Relaxed structures from a DFT study of an N dangling bond (backed by two Si) near the interface of nitrided SiO2 on Si0.75Ge0.25(110) strained to Si

They can include metastable forms and reference structures, such as a clean host or a free molecule. Learned potentials proposed many of the starting structures, and made any amorphous part.

A periodic cell (Ge24H3N8O68Si131, net moment 1 μB), relaxed in HSE06:
234
Lattice="10.8886 0 0 0 11.5491 0 -0.7137 -0.4219 31.6983" pbc="T T T"
O 5.224 3.455 0.039
N 2.488 2.949 0.187
Si 1.301 7.893 0.51
Si 2.498 5.863 0.65
Si 1.188 3.976 0.762
Si 7.742 1.769 0.878
Si 7.849 5.479 0.852
Si 6.651 7.496 0.91
Si 2.805 9.583 0.906
Si 6.539 11.331 0.943
Si 2.762 1.433 0.958
Si 7.934 9.446 1.037
Si 1.195 11.315 1.032
Si 6.403 3.638 1.161
Ge 10.762 7.565 2.582
Si 9.338 1.767 2.684
Si 10.79 3.636 2.743
Si 9.373 5.553 2.688
Si 3.747 5.726 2.739
Ge 5.296 7.518 2.875
Si 3.959 9.486 2.91
Si 9.323 9.464 2.906
Si 5.299 11.363 2.936
Si 10.674 11.374 2.906
Si 3.903 1.669 2.959
Ge 5.091 3.75 3.066
Si 7.982 1.793 4.666
Si 1.172 3.718 4.726
Si 8.063 5.61 4.708
Si 2.494 5.656 4.72
Si 1.116 7.536 4.704
Si 6.648 7.481 4.831
Ge 2.509 9.465 4.8
Si 1.09 11.384 4.846
Si 6.657 11.411 4.82
Ge 2.491 1.744 4.854
Si 6.648 3.729 4.86
Ge 7.995 9.441 4.873
Ge 9.298 1.763 6.682
Ge 10.73 3.724 6.712
Si 3.898 5.627 6.651
Si 9.35 5.659 6.679
Si 5.268 7.533 6.736
Si 10.702 7.564 6.691
Si 3.929 9.467 6.743
Ge 3.93 1.779 6.817
Si 5.3 3.736 6.769
Si 9.343 9.455 6.826
Si 5.307 11.378 6.759
Si 10.67 11.367 6.768
Ge 2.543 5.635 8.635
Ge 7.978 5.642 8.645
Si 1.165 7.582 8.635
Si 7.956 1.774 8.676
Si 1.177 3.682 8.697
Si 6.611 3.692 8.696
Si 6.585 7.579 8.695
Si 2.571 9.455 8.673
Si 7.977 9.475 8.736
Ge 1.176 11.398 8.706
Si 6.627 11.393 8.706
Si 2.543 1.797 8.76
Si 9.322 1.771 10.605
Si -0.168 3.661 10.621
Ge 5.245 3.716 10.649
Ge 9.388 5.645 10.637
Si 3.897 5.673 10.598
Si -0.15 7.615 10.608
Si 5.253 7.572 10.634
Si 3.862 9.448 10.64
Si -0.203 -0.143 10.664
Si 3.848 1.787 10.701
Si 9.337 9.49 10.657
Ge 5.239 11.398 10.677
Si 7.96 1.778 12.53
Ge 2.497 5.659 12.527
Si 1.183 -0.143 12.572
Si 1.157 3.674 12.562
Si 6.613 3.676 12.591
Ge 7.956 5.649 12.623
Si 1.132 7.62 12.583
Si 6.565 7.584 12.582
Si 2.542 9.497 12.587
Ge 7.979 9.496 12.64
Si 6.597 -0.109 12.661
Si 2.536 1.768 12.653
Ge -0.162 -0.161 14.545
Ge 9.295 1.792 14.5
Si -0.223 3.737 14.457
Si 5.246 3.657 14.485
Ge 3.941 5.646 14.49
Si -0.21 7.589 14.532
Si 5.271 7.637 14.53
Si 3.91 9.548 14.517
Si 5.3 -0.127 14.647
Si 3.876 1.755 14.617
Si 9.351 5.661 14.562
Si 9.322 9.483 14.628
Si 1.118 3.722 16.348
Si 6.543 3.689 16.405
Si 2.506 5.593 16.371
Ge 1.281 7.618 16.406
Si 6.667 7.663 16.428
Si 2.439 1.814 16.513
Ge 7.933 1.779 16.526
Ge 7.918 5.643 16.497
Si 2.589 9.596 16.451
Si 1.119 -0.13 16.557
Si 8.077 9.517 16.635
Si 6.583 -0.204 16.682
Si 3.923 5.646 18.186
Si 5.21 7.577 18.22
Si 5.217 3.725 18.307
Si -0.155 3.783 18.291
Si 9.447 5.715 18.311
Si 9.352 1.876 18.432
Si -0.007 7.524 18.376
Si -0.236 -0.059 18.531
Si 3.754 1.793 18.457
Si 3.79 9.393 18.46
Si 5.071 -0.102 18.576
Si 9.482 9.401 18.601
O 0.943 3.979 19.518
O 6.335 4.025 19.515
H 8.498 1.934 19.649
O 3.188 5.851 19.643
O 5.921 7.496 19.698
O 2.732 8.924 19.651
O 0.728 0.243 19.829
O 9.064 5.949 19.921
N 0.647 7.119 19.985
O 8.625 9.076 19.976
O 5.61 0.394 20.108
N 3.162 1.435 20.115
Si 1.668 1.06 20.85
Si 1.851 8.092 20.754
Si 10.277 6.365 20.953
Si 4.613 1.304 21.064
Si 1.043 3.927 21.141
Si 6 4.061 21.108
Si 3.438 5.697 21.237
O 4.965 2.86 21.316
Si 5.902 7.158 21.272
O 0.901 2.352 21.495
N 5.183 5.565 21.525
Si 8.532 8.496 21.494
O 1.117 9.252 21.626
O 2.505 4.44 21.658
O 7.414 7.356 21.727
N -0.226 4.905 21.809
O 7.331 3.604 21.921
N 2.821 7.176 21.903
O 9.822 7.6 21.912
O 2.034 0.117 22.097
O 5.134 8.298 22.136
O 8.274 9.798 22.395
O 8.217 0.951 22.521
O 4.666 0.71 22.56
Si 1.723 10.239 22.746
Si 7.806 2.469 23.002
Si 3.791 8.116 23.017
O 3.072 9.534 23.299
Si 8.031 11.076 23.331
Si 10.004 4.543 23.375
O 9.184 3.133 23.566
Si 5.517 0.819 23.936
O 8.965 5.683 23.858
O 0.685 10.493 23.923
O 6.492 2.16 23.96
O 6.535 11.101 23.962
O 0.471 4.542 24.275
O 4.195 7.51 24.471
O 9.065 10.939 24.551
O 6.723 6.843 24.754
Si -0.342 10.699 25.121
O 4.445 0.765 25.161
Si 8.152 6.19 25.168
Si 5.31 6.975 25.527
Si 0.91 5.272 25.638
O 0.768 6.903 25.604
O 9.026 7.361 25.853
O 0.024 0.477 25.976
O 4.852 5.505 25.996
O -0.242 9.376 26.048
O 2.373 4.74 26.071
H 7.908 5.073 26.087
Si -0.401 7.797 26.347
Si 4.109 0.018 26.563
O 4.928 10.199 26.555
O -0.241 4.836 26.684
Si 3.776 4.753 26.903
O 5.504 7.802 26.917
O 2.571 11.163 26.932
O 4.423 3.324 27.282
Si -0.454 0.888 27.465
O 8.946 0.247 27.611
O -0.435 2.472 27.713
Si 5.587 9.236 27.656
O 4.632 0.88 27.817
O 7.118 9.733 27.847
O -0.323 7.544 27.945
Si -0.208 4.027 28.06
O 3.535 5.474 28.33
Si 1.871 10.843 28.378
O 0.592 0.257 28.53
Si 4.587 2.31 28.538
O 1.41 9.312 28.588
Si 8.15 10.75 28.553
O 1.208 4.326 28.774
O 9.514 4.619 29.006
O 4.788 9.27 29.093
Si 0.637 8.005 29.155
O 9.283 9.842 29.257
O 5.938 2.356 29.427
Si 2.29 5.394 29.353
O 1.736 6.883 29.443
O 3.328 2.582 29.532
O 7.326 0.082 29.623
O 2.939 11.104 29.569
O 8.433 2.481 29.887
Si 7.142 1.577 30.212
Si 3.968 10.065 30.273
Si 8.977 3.92 30.351
N -0.147 8.123 30.697
Si 9.624 9.422 30.77
N 2.703 4.9 30.929
Si 3.094 3.224 31.011
O 7.901 4.864 31.089
O 4.971 10.899 31.223
O -0.694 3.613 31.341
O 3.094 9.115 31.267
H 5.037 7.133 31.423
O 8.253 8.974 31.461
O -0.606 10.719 31.495

A periodic cell (Ge24H3N8O68Si131, charge -1), relaxed in HSE06:
234
Lattice="10.8886 0 0 0 11.5491 0 -0.7137 -0.4219 31.6983" pbc="T T T"
N 3.805 2.257 0.098
Si 1.365 7.771 0.528
Si 2.505 5.625 0.679
Si 7.717 1.796 0.861
Si 6.734 7.513 0.936
Si 2.817 9.548 0.885
Si 6.532 11.355 0.941
Si 2.493 1.918 1.029
Si 8.014 5.542 0.967
Si 1.311 11.405 0.952
Si 1.094 3.802 1.073
Si 6.522 3.764 1.091
Si 7.98 9.489 1.066
Ge 10.821 7.625 2.628
Si 9.305 1.792 2.697
Si 3.768 5.718 2.736
Ge 5.082 3.728 2.945
Si 10.618 3.745 2.934
Si 9.367 5.705 2.857
Ge 5.308 7.529 2.864
Si 3.966 9.497 2.898
Si 9.391 9.545 2.914
Si 5.207 11.442 2.887
Si 10.757 11.459 2.855
Si 3.755 1.738 2.985
Si 7.945 1.816 4.664
Si 2.5 5.675 4.721
Si 1.146 7.574 4.735
Si 1.151 3.751 4.801
Si 6.615 3.761 4.788
Si 7.994 5.681 4.782
Si 6.617 7.556 4.849
Ge 2.523 9.507 4.802
Ge 7.981 9.516 4.843
Si 1.092 11.421 4.849
Si 6.588 11.465 4.782
Ge 2.478 1.783 4.946
Ge 9.279 1.793 6.673
Si 5.299 3.77 6.737
Si 3.895 5.66 6.651
Si 9.325 5.701 6.715
Si 5.242 7.587 6.75
Si 10.684 7.604 6.693
Ge 10.7 3.765 6.76
Si 3.907 9.515 6.762
Si 9.316 9.498 6.814
Si 5.291 11.414 6.762
Si 10.656 11.399 6.758
Ge 3.927 1.821 6.872
Ge 2.528 5.667 8.631
Si 1.144 7.615 8.638
Ge 1.154 -0.114 8.705
Si 7.948 1.803 8.672
Si 1.159 3.716 8.726
Si 6.603 3.722 8.674
Ge 7.958 5.679 8.671
Si 6.567 7.616 8.702
Si 2.545 9.492 8.682
Si 7.965 9.505 8.735
Si 6.619 11.424 8.702
Si 2.526 1.832 8.792
Si 9.307 1.798 10.606
Si -0.184 3.688 10.642
Ge 5.233 3.74 10.631
Si 3.883 5.698 10.592
Si -0.163 7.639 10.614
Si 5.234 7.6 10.635
Si 3.844 9.476 10.642
Si -0.218 -0.115 10.665
Ge 5.226 -0.126 10.671
Si 3.836 1.812 10.719
Ge 9.372 5.672 10.653
Si 9.326 9.515 10.656
Si 7.945 1.797 12.528
Ge 2.486 5.677 12.524
Si 1.17 -0.123 12.571
Si 1.145 3.692 12.574
Si 6.597 3.695 12.581
Ge 7.939 5.668 12.631
Si 1.121 7.638 12.585
Si 6.549 7.604 12.579
Si 2.528 9.518 12.588
Ge 7.966 9.514 12.636
Si 6.583 -0.091 12.654
Si 2.525 1.786 12.665
Ge -0.175 -0.151 14.541
Ge 9.282 1.803 14.496
Si -0.237 3.749 14.461
Si 5.233 3.667 14.479
Ge 3.929 5.656 14.486
Si -0.221 7.599 14.531
Si 5.257 7.648 14.524
Si 3.897 9.56 14.514
Si 5.29 -0.116 14.64
Si 3.864 1.765 14.622
Si 9.337 5.672 14.566
Si 9.31 9.493 14.622
Si 1.105 3.726 16.347
Si 6.529 3.693 16.399
Si 2.495 5.595 16.366
Ge 1.271 7.62 16.402
Si 6.659 7.667 16.413
Si 2.582 9.598 16.449
Si 2.422 1.816 16.509
Ge 7.923 1.786 16.522
Ge 7.905 5.645 16.498
Si 1.105 -0.131 16.554
Si 8.07 9.519 16.629
Si 6.578 -0.201 16.668
Si 3.915 5.64 18.177
Si 5.21 7.565 18.203
Si 5.202 3.714 18.3
Si -0.164 3.78 18.288
Si 9.435 5.709 18.309
Si 3.736 1.782 18.445
Si 9.341 1.873 18.429
Si -0.014 7.514 18.372
Si 3.792 9.383 18.45
Si -0.25 -0.065 18.524
Si 5.065 -0.106 18.55
Si 9.474 9.39 18.592
O 0.936 3.98 19.514
O 6.32 4.001 19.512
H 8.49 1.931 19.649
O 3.188 5.85 19.638
O 2.731 8.908 19.635
O 5.946 7.454 19.666
O 0.71 0.237 19.824
O 9.06 5.933 19.922
N 0.643 7.101 19.978
O 8.617 9.052 19.963
O 5.615 0.404 20.072
N 3.15 1.41 20.102
Si 1.85 8.078 20.739
Si 1.653 1.051 20.843
Si 4.607 1.288 21.04
Si 10.277 6.348 20.952
Si 1.039 3.923 21.137
Si 5.985 4.038 21.105
Si 3.437 5.692 21.232
Si 5.908 7.138 21.244
O 4.936 2.847 21.312
O 0.894 2.349 21.483
N 5.181 5.551 21.515
Si 8.531 8.474 21.483
O 2.502 4.435 21.649
O 1.111 9.246 21.594
O 7.414 7.333 21.716
N -0.229 4.891 21.811
O 7.312 3.562 21.914
N 2.821 7.172 21.894
O 9.823 7.585 21.906
O 1.995 0.119 22.103
O 5.132 8.301 22.067
O 8.279 9.778 22.375
O 4.671 0.661 22.517
O 8.232 0.918 22.535
Si 1.709 10.225 22.725
Si 7.791 2.432 23.003
Si 3.807 8.132 22.98
O 3.084 9.549 23.243
Si 8.04 11.037 23.335
Si 9.999 4.514 23.379
O 9.162 3.111 23.56
Si 5.501 0.757 23.907
O 6.468 2.106 23.943
O 8.97 5.663 23.854
O 0.671 10.414 23.907
O 6.534 11.052 23.938
O 0.461 4.48 24.277
O 4.237 7.577 24.437
O 9.063 10.864 24.557
O 6.738 6.833 24.73
O 4.4 0.655 25.092
Si -0.338 10.617 25.124
Si 8.148 6.155 25.167
Si 5.323 6.991 25.498
O 0.767 6.809 25.626
Si 0.911 5.177 25.661
O 4.792 5.545 25.918
O 9.031 7.294 25.886
O 0.047 0.4 25.955
O -0.225 9.292 26.047
O 2.383 4.641 26.05
H 7.875 5.021 26.056
Si -0.387 7.716 26.376
Si 4.109 -0.075 26.519
O 5.019 10.164 26.544
O -0.242 4.723 26.7
Si 3.809 4.707 26.857
O 5.547 7.767 26.906
O 2.6 10.983 26.897
O 4.621 3.324 27.079
Si -0.422 0.78 27.459
O 8.987 0.123 27.596
O 4.598 0.865 27.71
O -0.45 2.358 27.72
Si 5.633 9.191 27.666
O 7.162 9.661 27.894
O -0.301 7.457 27.965
Si -0.173 3.904 28.078
O 3.548 5.368 28.309
Si 4.774 2.319 28.35
Si 1.912 10.699 28.363
O 0.633 0.12 28.491
O 1.477 9.161 28.615
Si 8.222 10.652 28.591
O 1.285 4.131 28.698
O 9.636 4.537 29.097
O 4.814 9.201 29.081
O 6.159 2.227 29.174
Si 0.677 7.862 29.188
O 3.617 2.773 29.349
O 9.356 9.724 29.258
Si 2.32 5.189 29.367
O 1.707 6.672 29.47
O 2.98 11.02 29.529
O 7.476 0.004 29.695
O 8.532 2.446 29.985
Si 7.23 1.531 30.188
Si 4.007 10.009 30.266
Si 9.137 3.852 30.473
N -0.103 8.029 30.728
Si 9.699 9.361 30.79
Si 3.55 3.135 30.942
N 2.655 4.659 30.95
O 5.038 10.824 31.188
O 8.151 4.859 31.258
O 3.138 9.065 31.269
O -0.512 3.445 31.393
O 5.057 3.627 31.365
H 5.146 7.13 31.43
O 8.31 8.985 31.497
O -0.52 10.68 31.456

A periodic cell (Ge48H7N16O136Si262, charge +1), relaxed in HSE06:
469
Lattice="10.8886 11.5491 0 -10.8886 11.5491 0 -0.7137 -0.4219 31.6983" pbc="T T T"
O -5.7 14.932 0.089
N 2.463 2.927 0.188
Si 1.338 7.931 0.522
Si 1.305 19.292 0.49
Si 2.576 5.903 0.684
Si 2.476 17.166 0.65
Si 1.21 4.047 0.779
Si -2.94 5.51 0.889
Si -4.201 7.49 0.916
Si 6.641 7.503 0.893
Si -8.058 9.461 0.889
Si 2.816 9.653 0.89
Si -4.341 11.328 0.949
Si 6.537 11.344 0.917
Si -3.135 13.313 0.889
Si 7.754 13.318 0.858
Si -3.049 17.033 0.861
Si -2.933 9.45 1.035
Si 7.936 9.445 1.013
Si -9.697 11.211 1.005
Si 1.223 11.419 1.022
Si 2.334 13.478 1.082
Si 0.998 15.398 1.074
Si -8.42 13.138 1.22
Si -4.479 15.175 1.161
Si 6.51 15.243 1.157
Ge -0.077 7.612 2.6
Ge -0.142 19.101 2.591
Si -1.542 1.759 2.663
Si -1.438 5.599 2.702
Si -1.59 13.325 2.74
Si 3.746 17.244 2.723
Si -0.084 3.628 2.757
Si 3.784 5.76 2.771
Si -1.662 17.197 2.788
Ge -5.593 7.5 2.858
Ge 5.311 7.568 2.881
Si -6.937 9.465 2.914
Si -1.54 9.503 2.902
Si 3.951 9.524 2.903
Si -5.601 11.343 2.926
Si -0.182 11.419 2.914
Si 5.226 11.442 2.87
Si 10.684 11.367 2.905
Si 3.776 13.299 2.935
Si -1.571 21.012 2.889
Si -6.948 13.255 2.999
Si -0.323 15.302 2.954
Ge 5.097 15.288 3.008
Ge -5.764 15.342 3.082
Si 1.188 3.733 4.735
Si -2.811 5.625 4.693
Si 2.501 5.68 4.732
Si 1.136 7.571 4.722
Si -2.943 13.343 4.703
Si 7.988 13.358 4.65
Si 2.491 17.205 4.716
Si 1.104 19.079 4.707
Si -4.235 7.493 4.815
Ge -8.384 9.451 4.807
Ge 2.518 9.501 4.81
Si -9.791 11.374 4.846
Si -4.264 11.419 4.837
Si 6.608 11.469 4.767
Si 1.126 15.301 4.801
Si 6.654 15.293 4.814
Si -2.909 17.229 4.795
Si 6.602 7.552 4.872
Ge -2.894 9.463 4.857
Ge 7.968 9.499 4.853
Si 1.085 11.407 4.872
Ge -8.407 13.295 4.882
Ge 2.459 13.332 4.888
Si -4.251 15.297 4.904
Si 3.897 17.186 6.644
Ge -1.593 1.775 6.671
Ge -0.162 3.738 6.711
Si -1.54 5.675 6.672
Si 3.891 5.65 6.67
Si -5.614 7.538 6.728
Si -0.191 7.584 6.691
Si 5.299 11.412 6.743
Ge -1.606 13.323 6.705
Si 5.308 15.304 6.741
Si -1.566 17.236 6.72
Si -0.205 19.133 6.692
Si 5.234 7.578 6.768
Si -6.967 9.463 6.752
Si -1.558 9.472 6.824
Si 3.912 9.511 6.763
Si -5.597 11.374 6.778
Si -0.229 11.383 6.784
Ge -6.955 13.334 6.837
Ge 3.921 13.36 6.824
Si -5.607 15.303 6.797
Ge -0.191 15.299 6.774
Si -1.565 21.032 6.809
Si -0.22 22.931 6.766
Ge -2.909 5.655 8.642
Ge 2.53 5.655 8.646
Si 1.155 7.604 8.639
Ge 2.536 17.2 8.63
Si 1.149 19.144 8.635
Si 1.171 3.699 8.698
Si -4.306 7.589 8.692
Si 6.571 7.605 8.71
Si -8.327 9.46 8.678
Si -2.918 9.484 8.738
Si 2.554 9.483 8.685
Si 7.968 9.496 8.73
Ge -9.717 11.406 8.707
Si -4.268 11.401 8.719
Ge 1.162 11.422 8.722
Si 6.622 11.416 8.691
Si -2.945 13.334 8.694
Si 7.957 13.339 8.668
Si -4.287 15.255 8.716
Si 1.166 15.253 8.731
Si 6.611 15.257 8.677
Ge -2.932 17.214 8.678
Si -8.359 13.357 8.766
Si 2.534 13.368 8.768
Si -1.568 1.785 10.598
Si -0.173 3.674 10.621
Ge -1.504 5.658 10.636
Si 3.891 5.689 10.605
Si -5.64 7.579 10.629
Si -0.156 7.628 10.612
Si 5.242 7.589 10.646
Si -7.033 9.454 10.642
Si 3.852 9.466 10.645
Si -1.576 13.335 10.619
Si -0.18 15.225 10.647
Ge 5.242 15.278 10.632
Si 3.891 17.234 10.594
Si -0.16 19.174 10.612
Si -1.558 9.503 10.66
Si -11.099 11.416 10.663
Ge -5.659 11.405 10.684
Si -0.214 11.422 10.677
Ge 5.234 11.413 10.666
Si -7.046 13.346 10.705
Si 3.845 13.351 10.701
Ge -5.655 15.277 10.662
Ge -1.512 17.208 10.659
Si -1.559 21.051 10.653
Ge 2.492 5.671 12.533
Si -2.938 13.337 12.54
Si 7.957 13.338 12.521
Ge 2.492 17.217 12.525
Si 1.154 3.684 12.56
Ge -2.936 5.659 12.62
Si -4.327 7.593 12.575
Si 1.128 7.632 12.585
Si 6.558 7.596 12.589
Si -8.353 9.505 12.588
Ge -2.917 9.506 12.641
Si 2.536 9.511 12.591
Ge 7.973 9.507 12.637
Si -9.71 11.414 12.569
Si 1.177 11.418 12.578
Si 6.595 11.452 12.648
Si -4.284 15.235 12.602
Si 1.151 15.233 12.577
Si 6.609 15.236 12.578
Ge -2.943 17.21 12.64
Si 1.127 19.177 12.584
Si -4.298 11.449 12.666
Si -8.36 13.326 12.653
Si 2.532 13.328 12.652
Ge -1.596 1.798 14.491
Si -0.226 3.742 14.452
Ge 3.938 5.653 14.494
Si -5.622 7.643 14.52
Si -0.214 7.596 14.531
Si 5.267 7.644 14.536
Si -6.983 9.554 14.515
Si 3.908 9.556 14.515
Ge -11.055 11.393 14.54
Ge -0.168 11.395 14.549
Ge -1.601 13.346 14.508
Si -5.651 15.212 14.493
Si 5.241 15.213 14.473
Si -0.231 15.29 14.466
Ge 3.938 17.201 14.486
Si -0.213 19.141 14.533
Si -1.54 5.666 14.559
Si -1.572 9.49 14.627
Si 5.299 11.43 14.633
Si -7.02 13.309 14.618
Si 3.874 13.31 14.611
Si -1.542 17.214 14.573
Si -1.568 21.036 14.622
Si -5.595 11.429 14.651
Si 1.116 3.725 16.341
Si 2.502 5.598 16.372
Ge 1.282 7.624 16.398
Si -4.222 7.668 16.41
Si 6.67 7.664 16.429
Si -8.301 9.598 16.449
Si 2.588 9.602 16.447
Si -4.35 15.238 16.41
Si 6.54 15.242 16.39
Si 1.116 15.273 16.35
Si 2.502 17.145 16.365
Ge 1.279 19.169 16.405
Ge -2.976 5.647 16.489
Ge -2.96 13.331 16.534
Ge 7.931 13.335 16.514
Si -8.455 13.365 16.513
Si 2.434 13.365 16.503
Ge -2.975 17.191 16.505
Si -2.817 9.523 16.633
Si 8.079 9.518 16.629
Si -9.774 11.42 16.552
Si 1.115 11.422 16.558
Si -4.312 11.349 16.686
Si 6.588 11.348 16.66
Si 3.925 5.646 18.184
Si -5.674 7.572 18.201
Si 5.215 7.576 18.219
Si 3.922 17.194 18.175
Si -0.16 3.786 18.28
Si -1.443 5.719 18.3
Si -5.676 15.27 18.311
Si -0.153 15.327 18.294
Si 5.214 15.271 18.292
Si -1.442 17.255 18.316
Si -1.542 1.878 18.423
Si -0.007 7.528 18.366
Si 3.798 9.393 18.448
Si 3.753 13.337 18.439
Si -1.537 13.424 18.439
Si -0.008 19.065 18.376
Si -0.245 -0.06 18.522
Si -7.094 9.388 18.456
Si 5.077 11.447 18.544
Si -0.235 11.489 18.535
Si -7.142 13.34 18.459
Si -1.408 9.402 18.596
Si -5.824 11.446 18.582
Si -1.405 20.944 18.596
O 0.943 3.989 19.503
O 0.947 15.523 19.52
O -4.558 15.564 19.52
O 6.335 15.566 19.497
H -2.399 1.936 19.637
O 3.193 5.854 19.641
O -8.158 8.914 19.638
O 2.747 8.917 19.642
O 3.194 17.4 19.636
O -4.932 7.466 19.661
O 5.917 7.496 19.7
H -2.389 13.483 19.657
O -10.17 11.795 19.816
O 0.73 11.787 19.832
O -1.821 5.954 19.91
O -1.82 17.48 19.927
N 0.652 7.119 19.971
O -2.266 9.074 19.969
N 0.648 18.655 19.983
O -2.259 20.607 19.969
O -5.29 11.943 20.114
O 5.636 11.958 20.061
N -7.738 12.983 20.115
N 3.172 12.967 20.098
Si 1.862 8.085 20.741
Si 1.852 19.634 20.745
Si -9.239 12.617 20.841
Si 1.681 12.599 20.848
Si -0.607 6.371 20.941
Si 4.633 12.845 21.029
Si -0.604 17.897 20.957
Si 1.042 3.935 21.126
Si -6.29 12.852 21.069
Si 1.056 15.468 21.142
Si -4.894 15.602 21.113
Si 6.005 15.601 21.092
Si 3.442 5.693 21.235
Si -4.969 7.144 21.237
Si 3.448 17.247 21.23
Si 5.905 7.155 21.274
O -5.936 14.406 21.322
O 4.968 14.402 21.305
O 0.882 2.362 21.477
N -5.696 5.559 21.509
Si -2.358 8.488 21.485
O 0.923 13.893 21.496
N -5.704 17.109 21.527
Si -2.344 20.032 21.49
O 2.505 4.436 21.648
O 1.128 9.249 21.605
O 1.115 20.8 21.608
O -3.463 7.335 21.713
O 2.516 15.991 21.655
O -3.472 18.903 21.728
N -0.224 4.914 21.797
N -0.216 16.439 21.817
O -3.546 3.589 21.894
N 2.823 7.171 21.899
O -1.059 7.606 21.901
O -3.567 15.134 21.928
N 2.832 18.729 21.893
O -1.06 19.132 21.913
O -5.74 8.306 22.068
O 5.137 8.293 22.142
O -8.897 11.684 22.1
O 2.048 11.658 22.097
O -2.634 9.783 22.388
O 8.311 9.792 22.386
O 4.705 12.22 22.509
O -2.682 12.479 22.532
O 8.259 12.492 22.521
O -6.245 12.256 22.566
Si -9.162 10.239 22.724
Si 1.726 10.228 22.735
Si -3.066 2.461 22.981
Si -7.07 8.145 22.97
Si 3.792 8.106 23.018
Si -3.095 13.998 23.009
O -7.782 9.568 23.233
O 3.066 9.519 23.308
Si -2.875 11.052 23.333
Si 8.071 11.065 23.326
Si -0.875 4.546 23.361
Si -0.883 16.062 23.376
O -1.701 3.141 23.556
O -1.713 14.658 23.566
O -1.898 5.693 23.862
O -10.172 10.437 23.934
O 0.663 10.464 23.892
O 6.571 11.086 23.947
Si -5.389 12.35 23.939
Si 5.544 12.343 23.887
O 6.502 13.692 23.927
O -1.917 17.207 23.855
O -4.374 11.081 23.96
O -4.41 13.688 23.968
O 0.489 4.524 24.252
O 0.461 16.037 24.293
O -6.649 7.595 24.438
O 4.201 7.495 24.472
O -1.844 10.891 24.556
O 9.097 10.914 24.553
O -4.137 6.879 24.749
O -4.159 18.358 24.752
Si -0.353 10.653 25.1
O 4.45 12.27 25.088
Si -0.313 22.206 25.124
Si -2.731 6.179 25.167
O -6.46 12.285 25.171
Si -2.726 17.714 25.165
Si 5.316 6.948 25.52
Si -5.561 7.025 25.496
Si 0.917 5.223 25.632
O 0.78 6.853 25.627
Si 0.925 16.77 25.646
O 0.787 18.403 25.598
O -1.847 18.885 25.846
O -6.072 5.572 25.929
O -1.849 7.308 25.909
O 0.065 0.435 25.979
H -3.016 5.042 26.049
O 4.843 5.486 25.996
O -0.227 9.333 26.033
O 0.028 11.977 25.953
O 2.374 4.685 26.081
O 2.394 16.224 26.053
H -2.964 16.601 26.092
O -0.217 20.886 26.063
Si -0.378 19.301 26.339
Si -0.381 7.76 26.362
O 4.924 10.137 26.504
Si 4.158 11.537 26.499
O -5.867 10.219 26.58
Si -6.774 11.528 26.571
O -0.24 4.751 26.659
O -0.219 16.364 26.718
Si 3.828 16.271 26.838
Si 3.776 4.73 26.909
O -5.375 7.801 26.918
O 5.531 7.764 26.919
O -8.285 11.029 26.946
O 2.618 11.189 26.914
O 4.654 14.888 27.057
O -6.449 14.862 27.307
Si -0.462 12.397 27.432
Si -0.409 0.822 27.472
Si 5.6 9.211 27.626
O -1.942 11.744 27.59
O 8.98 11.752 27.614
Si -5.261 9.218 27.674
O 4.79 12.407 27.697
O -0.515 13.978 27.667
O -0.353 2.4 27.763
O 7.117 9.735 27.839
O -6.319 12.411 27.836
O -3.724 9.666 27.9
O -0.299 19.026 27.934
O -0.275 7.53 27.964
Si -0.208 3.978 28.051
Si -0.184 15.499 28.06
O 3.521 5.454 28.334
Si 1.898 10.849 28.337
Si 4.879 13.884 28.308
O 3.562 16.892 28.316
Si -8.998 10.717 28.386
O -10.285 11.669 28.526
O 0.614 11.804 28.497
O -9.398 9.169 28.627
O 1.456 9.317 28.584
Si -2.714 10.722 28.568
Si 8.196 10.695 28.551
Si -6.317 13.837 28.552
O 1.283 15.66 28.696
O 1.173 4.353 28.803
O -1.43 4.552 28.943
O -6.068 9.254 29.111
O 4.794 9.259 29.064
O -1.236 16.121 29.12
Si 0.677 8.015 29.166
O 6.241 13.884 29.189
Si 0.673 19.416 29.154
O -1.577 21.285 29.22
O -1.553 9.851 29.272
O 3.669 14.253 29.296
Si 2.305 16.746 29.331
Si 2.286 5.392 29.366
O 1.777 6.896 29.489
O 2.976 11.125 29.532
O -4.978 13.861 29.459
O -7.58 14.118 29.546
O 1.701 18.224 29.456
O -7.969 11.036 29.605
O -3.546 11.614 29.628
O 7.454 11.571 29.686
O -2.479 14.04 29.875
O -2.256 2.403 30.064
Si 3.999 10.068 30.238
Si -3.741 13.109 30.216
Si 7.271 13.097 30.19
Si -6.907 10.02 30.286
Si -1.872 3.938 30.359
Si -1.828 15.401 30.433
N -0.111 8.142 30.709
H 2.679 12.541 30.735
N -0.129 19.567 30.691
Si -1.245 20.873 30.736
Si -1.236 9.436 30.788
Si 3.435 14.652 30.841
N 2.712 4.879 30.945
N 2.638 16.191 30.92
Si -7.794 14.752 31.022
O -2.988 4.845 31.082
O 4.996 10.921 31.178
O -2.859 16.393 31.187
O -0.599 3.858 31.328
O -7.755 9.032 31.273
O 3.111 9.161 31.256
O -5.966 10.901 31.263
H -5.782 7.092 31.405
H 5.003 7.159 31.426
N 2.605 13.299 31.405
O -0.659 14.94 31.429
O -2.623 20.479 31.446
O -2.617 8.976 31.458
O -0.607 10.74 31.521
O 4.872 14.892 31.512
O -0.578 22.18 31.459
